Relaxed structures from a DFT study of an adlayer of CH on N-terminated ε-TaN(10-11)

They can include metastable forms and reference structures, such as a clean host or a free molecule. Learned potentials proposed many of the starting structures, and made any amorphous part.

A slab (C12H12N48Ta48), relaxed in rev-vdW-DF2 with the first 56 atoms held:
120
Lattice="10.7408 0 0 0 10.4199 0 0 0 25" pbc="T T F"
N 3.712 1.023 6
N 9.083 3.628 6
N 3.712 6.233 6
N 9.083 8.838 6
Ta 5.541 0 6.553
Ta 0.17 2.605 6.553
Ta 5.541 5.21 6.553
Ta 0.17 7.815 6.553
Ta 2.224 0 6.961
N 7.594 0.559 6.961
Ta 7.594 2.605 6.961
N 2.224 3.164 6.961
Ta 2.224 5.21 6.961
N 7.594 5.769 6.961
Ta 7.594 7.815 6.961
N 2.224 8.374 6.961
Ta 9.648 0 7.369
Ta 4.277 2.605 7.369
Ta 9.648 5.21 7.369
Ta 4.277 7.815 7.369
N 0.735 1.023 7.922
N 6.106 3.628 7.922
N 0.735 6.233 7.922
N 6.106 8.838 7.922
N 5.292 1.023 8.447
N 10.662 3.628 8.447
N 5.292 6.233 8.447
N 10.662 8.838 8.447
Ta 7.12 0 9
Ta 1.75 2.605 9
Ta 7.12 5.21 9
Ta 1.75 7.815 9
Ta 3.803 0 9.408
N 9.174 0.559 9.408
Ta 9.174 2.605 9.408
N 3.803 3.164 9.408
Ta 3.803 5.21 9.408
N 9.174 5.769 9.408
Ta 9.174 7.815 9.408
N 3.803 8.374 9.408
Ta 0.486 0 9.816
Ta 5.857 2.605 9.816
Ta 0.486 5.21 9.816
Ta 5.857 7.815 9.816
N 2.315 1.023 10.369
N 7.685 3.628 10.369
N 2.315 6.233 10.369
N 7.685 8.838 10.369
N 6.872 1.023 10.894
N 1.501 3.628 10.894
N 6.872 6.233 10.894
N 1.501 8.838 10.894
Ta 8.7 0 11.447
Ta 3.33 2.605 11.447
Ta 8.7 5.21 11.447
Ta 3.33 7.815 11.447
N 0.024 0.557 11.873
Ta 0.019 2.593 11.867
N 5.394 3.162 11.873
Ta 5.389 5.198 11.867
N 0.024 5.767 11.873
Ta 0.019 7.803 11.867
N 5.394 8.372 11.873
Ta 5.389 10.408 11.867
Ta 2.075 0.006 12.254
Ta 7.446 2.611 12.253
Ta 2.075 5.216 12.254
Ta 7.446 7.821 12.254
N 3.896 1.004 12.829
N 9.266 3.609 12.829
N 3.896 6.213 12.829
N 9.266 8.819 12.829
N 8.45 1.041 13.273
N 3.08 3.646 13.273
N 8.45 6.251 13.273
N 3.08 8.855 13.273
Ta 4.866 2.542 13.947
Ta 10.236 5.147 13.947
Ta 4.866 7.752 13.947
Ta 10.236 10.357 13.947
N 1.512 0.548 14.29
N 6.882 3.153 14.29
N 1.511 5.758 14.29
N 6.882 8.363 14.29
Ta 6.997 0.031 14.41
Ta 1.627 2.635 14.411
Ta 6.998 5.24 14.411
Ta 1.627 7.845 14.411
Ta 9.036 2.516 14.772
Ta 3.666 5.12 14.772
Ta 9.036 7.726 14.772
Ta 3.666 10.331 14.772
N 5.426 1.175 15.334
N 0.056 3.78 15.334
N 5.427 6.385 15.334
N 0.056 8.99 15.334
C 8.844 0.512 15.562
C 3.474 3.116 15.563
C 8.845 5.722 15.563
C 3.475 8.327 15.563
C 1.931 0.761 15.666
C 7.301 3.367 15.665
C 1.931 5.971 15.666
C 7.301 8.577 15.665
C 5.255 0.111 16.159
C 10.625 2.717 16.159
C 5.256 5.321 16.159
C 10.626 7.926 16.159
H 1.23 0.426 16.436
H 6.6 3.032 16.436
H 1.23 5.636 16.436
H 6.6 8.242 16.435
H 9.064 0.155 16.579
H 3.694 2.759 16.579
H 9.064 5.365 16.579
H 3.694 7.969 16.579
H 5.685 0.078 17.166
H 0.313 2.683 17.167
H 5.685 5.286 17.166
H 0.314 7.894 17.167

A slab (C12H12N48Ta48), relaxed in rev-vdW-DF2 with the first 56 atoms held:
120
Lattice="10.7408 0 0 0 10.4199 0 0 0 25" pbc="T T F"
N 3.712 1.023 6
N 9.083 3.628 6
N 3.712 6.233 6
N 9.083 8.838 6
Ta 5.541 0 6.553
Ta 0.17 2.605 6.553
Ta 5.541 5.21 6.553
Ta 0.17 7.815 6.553
Ta 2.224 0 6.961
N 7.594 0.559 6.961
Ta 7.594 2.605 6.961
N 2.224 3.164 6.961
Ta 2.224 5.21 6.961
N 7.594 5.769 6.961
Ta 7.594 7.815 6.961
N 2.224 8.374 6.961
Ta 9.648 0 7.369
Ta 4.277 2.605 7.369
Ta 9.648 5.21 7.369
Ta 4.277 7.815 7.369
N 0.735 1.023 7.922
N 6.106 3.628 7.922
N 0.735 6.233 7.922
N 6.106 8.838 7.922
N 5.292 1.023 8.447
N 10.662 3.628 8.447
N 5.292 6.233 8.447
N 10.662 8.838 8.447
Ta 7.12 0 9
Ta 1.75 2.605 9
Ta 7.12 5.21 9
Ta 1.75 7.815 9
Ta 3.803 0 9.408
N 9.174 0.559 9.408
Ta 9.174 2.605 9.408
N 3.803 3.164 9.408
Ta 3.803 5.21 9.408
N 9.174 5.769 9.408
Ta 9.174 7.815 9.408
N 3.803 8.374 9.408
Ta 0.486 0 9.816
Ta 5.857 2.605 9.816
Ta 0.486 5.21 9.816
Ta 5.857 7.815 9.816
N 2.315 1.023 10.369
N 7.685 3.628 10.369
N 2.315 6.233 10.369
N 7.685 8.838 10.369
N 6.872 1.023 10.894
N 1.501 3.628 10.894
N 6.872 6.233 10.894
N 1.501 8.838 10.894
Ta 8.7 0 11.447
Ta 3.33 2.605 11.447
Ta 8.7 5.21 11.447
Ta 3.33 7.815 11.447
N 0.023 0.557 11.873
Ta 0.019 2.593 11.867
N 5.394 3.162 11.873
Ta 5.389 5.198 11.867
N 0.023 5.767 11.873
Ta 0.019 7.803 11.867
N 5.394 8.372 11.873
Ta 5.389 10.408 11.867
Ta 2.076 0.007 12.254
Ta 7.446 2.611 12.254
Ta 2.075 5.216 12.254
Ta 7.446 7.821 12.254
N 3.896 1.004 12.829
N 9.266 3.609 12.829
N 3.896 6.214 12.829
N 9.266 8.819 12.829
N 8.45 1.041 13.273
N 3.08 3.646 13.273
N 8.45 6.251 13.273
N 3.08 8.856 13.273
Ta 4.866 2.544 13.948
Ta 10.236 5.148 13.947
Ta 4.866 7.753 13.948
Ta 10.236 10.358 13.948
N 1.511 0.548 14.29
N 6.882 3.154 14.29
N 1.511 5.758 14.29
N 6.882 8.364 14.29
Ta 6.997 0.031 14.411
Ta 1.626 2.636 14.41
Ta 6.996 5.241 14.411
Ta 1.626 7.846 14.41
Ta 9.037 2.516 14.772
Ta 3.666 5.121 14.771
Ta 9.037 7.726 14.771
Ta 3.666 10.331 14.772
N 5.426 1.176 15.335
N 0.056 3.78 15.334
N 5.426 6.385 15.335
N 0.056 8.99 15.334
C 8.844 0.513 15.563
C 3.473 3.117 15.563
C 8.844 5.722 15.563
C 3.473 8.327 15.563
C 1.931 0.761 15.665
C 7.301 3.367 15.666
C 1.931 5.971 15.665
C 7.302 8.577 15.666
C 5.256 0.111 16.158
C 10.627 2.715 16.158
C 5.257 5.32 16.158
C 10.628 7.924 16.157
H 1.229 0.428 16.436
H 6.6 3.032 16.436
H 1.23 5.637 16.436
H 6.6 8.243 16.436
H 9.063 0.157 16.58
H 3.691 2.76 16.58
H 9.063 5.366 16.58
H 3.691 7.97 16.58
H 5.683 0.078 17.167
H 0.316 2.681 17.165
H 5.684 5.286 17.167
H 0.316 7.889 17.165

A slab (C12H12N48Ta48), relaxed in rev-vdW-DF2 with the first 56 atoms held:
120
Lattice="10.7408 0 0 0 10.4199 0 0 0 25" pbc="T T F"
N 3.712 1.023 6
N 9.083 3.628 6
N 3.712 6.233 6
N 9.083 8.838 6
Ta 5.541 0 6.553
Ta 0.17 2.605 6.553
Ta 5.541 5.21 6.553
Ta 0.17 7.815 6.553
Ta 2.224 0 6.961
N 7.594 0.559 6.961
Ta 7.594 2.605 6.961
N 2.224 3.164 6.961
Ta 2.224 5.21 6.961
N 7.594 5.769 6.961
Ta 7.594 7.815 6.961
N 2.224 8.374 6.961
Ta 9.648 0 7.369
Ta 4.277 2.605 7.369
Ta 9.648 5.21 7.369
Ta 4.277 7.815 7.369
N 0.735 1.023 7.922
N 6.106 3.628 7.922
N 0.735 6.233 7.922
N 6.106 8.838 7.922
N 5.292 1.023 8.447
N 10.662 3.628 8.447
N 5.292 6.233 8.447
N 10.662 8.838 8.447
Ta 7.12 0 9
Ta 1.75 2.605 9
Ta 7.12 5.21 9
Ta 1.75 7.815 9
Ta 3.803 0 9.408
N 9.174 0.559 9.408
Ta 9.174 2.605 9.408
N 3.803 3.164 9.408
Ta 3.803 5.21 9.408
N 9.174 5.769 9.408
Ta 9.174 7.815 9.408
N 3.803 8.374 9.408
Ta 0.486 0 9.816
Ta 5.857 2.605 9.816
Ta 0.486 5.21 9.816
Ta 5.857 7.815 9.816
N 2.315 1.023 10.369
N 7.685 3.628 10.369
N 2.315 6.233 10.369
N 7.685 8.838 10.369
N 6.872 1.023 10.894
N 1.501 3.628 10.894
N 6.872 6.233 10.894
N 1.501 8.838 10.894
Ta 8.7 0 11.447
Ta 3.33 2.605 11.447
Ta 8.7 5.21 11.447
Ta 3.33 7.815 11.447
N 0.025 5.778 11.829
N 0.015 0.557 11.875
Ta 0.026 2.591 11.867
N 5.4 3.165 11.868
Ta 5.386 5.201 11.871
Ta 0.009 7.817 11.873
N 5.391 8.365 11.879
Ta 5.388 10.402 11.87
Ta 7.461 2.621 12.261
Ta 2.074 5.226 12.252
Ta 7.436 7.824 12.258
Ta 2.07 10.408 12.255
N 3.891 0.998 12.85
N 3.895 6.209 12.834
N 9.237 8.832 12.835
N 9.297 3.617 12.858
N 8.454 1.056 13.269
N 3.095 3.655 13.271
N 8.427 6.255 13.264
N 3.091 8.857 13.266
Ta 4.907 2.521 13.937
Ta 10.285 5.238 13.863
Ta 4.841 7.721 13.974
Ta 10.188 10.364 13.968
N 1.471 0.491 14.289
N 6.894 3.183 14.304
N 6.849 8.327 14.284
Ta 7.021 0 14.402
Ta 1.707 2.564 14.379
Ta 6.99 5.25 14.428
N 1.587 5.876 14.354
Ta 1.517 7.941 14.35
Ta 8.978 2.545 14.814
Ta 3.616 5.058 14.793
Ta 9.047 7.696 14.758
Ta 3.684 10.288 14.787
N 5.464 1.129 15.304
N 10.683 8.992 15.303
N 0.588 4.099 15.367
N 5.372 6.353 15.365
C 3.544 2.981 15.521
C 8.933 5.636 15.52
C 8.819 0.645 15.613
C 1.935 0.705 15.648
C 3.354 8.235 15.558
C 7.321 8.547 15.647
C 7.267 3.405 15.711
C 1.561 5.146 15.664
C 0.041 2.995 16.012
C 5.297 0.055 16.132
C 0.083 7.856 16.083
C 5.177 5.306 16.201
H 1.225 0.447 16.441
H 6.541 3.045 16.445
H 6.627 8.235 16.434
H 3.705 2.606 16.541
H 9.192 5.267 16.524
H 1.268 5.786 16.505
H 8.962 0.287 16.644
H 3.529 7.979 16.617
H 0.4 2.772 17.026
H 5.722 0.032 17.141
H 5.658 5.254 17.185
H 0.136 7.948 17.177

A slab (C13H13N48Ta48), relaxed in rev-vdW-DF2 with the first 56 atoms held:
122
Lattice="10.7408 0 0 0 10.4199 0 0 0 25" pbc="T T F"
N 3.712 1.023 6
N 9.083 3.628 6
N 3.712 6.233 6
N 9.083 8.838 6
Ta 5.541 0 6.553
Ta 0.17 2.605 6.553
Ta 5.541 5.21 6.553
Ta 0.17 7.815 6.553
Ta 2.224 0 6.961
N 7.594 0.559 6.961
Ta 7.594 2.605 6.961
N 2.224 3.164 6.961
Ta 2.224 5.21 6.961
N 7.594 5.769 6.961
Ta 7.594 7.815 6.961
N 2.224 8.374 6.961
Ta 9.648 0 7.369
Ta 4.277 2.605 7.369
Ta 9.648 5.21 7.369
Ta 4.277 7.815 7.369
N 0.735 1.023 7.922
N 6.106 3.628 7.922
N 0.735 6.233 7.922
N 6.106 8.838 7.922
N 5.292 1.023 8.447
N 10.662 3.628 8.447
N 5.292 6.233 8.447
N 10.662 8.838 8.447
Ta 7.12 0 9
Ta 1.75 2.605 9
Ta 7.12 5.21 9
Ta 1.75 7.815 9
Ta 3.803 0 9.408
N 9.174 0.559 9.408
Ta 9.174 2.605 9.408
N 3.803 3.164 9.408
Ta 3.803 5.21 9.408
N 9.174 5.769 9.408
Ta 9.174 7.815 9.408
N 3.803 8.374 9.408
Ta 0.486 0 9.816
Ta 5.857 2.605 9.816
Ta 0.486 5.21 9.816
Ta 5.857 7.815 9.816
N 2.315 1.023 10.369
N 7.685 3.628 10.369
N 2.315 6.233 10.369
N 7.685 8.838 10.369
N 6.872 1.023 10.894
N 1.501 3.628 10.894
N 6.872 6.233 10.894
N 1.501 8.838 10.894
Ta 8.7 0 11.447
Ta 3.33 2.605 11.447
Ta 8.7 5.21 11.447
Ta 3.33 7.815 11.447
N 0.035 5.778 11.818
N 0.018 0.557 11.865
Ta 0.018 2.591 11.863
N 5.392 3.184 11.877
Ta 5.388 5.225 11.907
Ta 0.013 7.82 11.871
N 5.391 8.362 11.88
Ta 5.387 10.398 11.859
Ta 7.442 2.629 12.259
Ta 2.085 5.225 12.269
Ta 7.433 7.827 12.265
Ta 2.077 10.402 12.251
N 3.899 0.989 12.837
N 9.274 3.617 12.848
N 9.248 8.845 12.829
N 3.895 6.205 12.915
N 8.48 6.269 13.241
N 8.459 1.067 13.25
N 3.048 3.614 13.275
N 3.098 8.855 13.266
Ta 10.27 5.224 13.823
Ta 4.883 2.535 13.934
Ta 4.888 7.728 13.981
Ta 10.206 10.378 13.952
N 1.496 0.463 14.29
N 6.876 3.203 14.307
N 6.899 8.341 14.335
Ta 7.038 0.029 14.376
Ta 1.659 2.525 14.362
Ta 7.123 5.247 14.418
N 1.509 5.855 14.388
Ta 1.532 7.933 14.352
Ta 9.101 7.718 14.733
Ta 8.955 2.534 14.804
Ta 3.684 10.295 14.777
Ta 3.361 4.917 14.964
N 5.481 1.142 15.292
N 0.439 4.009 15.33
N 10.718 9.013 15.29
C 9.002 5.69 15.513
C 3.402 8.225 15.545
C 8.828 0.639 15.589
C 3.519 2.878 15.561
C 7.46 8.697 15.639
C 1.925 0.682 15.658
C 7.313 3.48 15.723
C 1.326 5.08 15.661
C 5.823 6.426 15.71
C 10.716 2.908 16.026
C 5.275 0.096 16.137
N 4.806 5.646 16.142
C 0.114 7.901 16.1
H 1.204 0.406 16.435
H 6.584 3.179 16.489
H 9.258 5.299 16.508
H 1.04 5.695 16.52
H 6.352 6.932 16.528
H 6.836 8.521 16.516
H 8.996 0.277 16.615
H 3.672 2.454 16.559
H 3.55 7.992 16.614
H 0.385 2.742 17.03
C 3.956 5.19 16.987
H 5.744 0.06 17.127
H 0.158 8.028 17.192
H 3.989 5.268 18.08
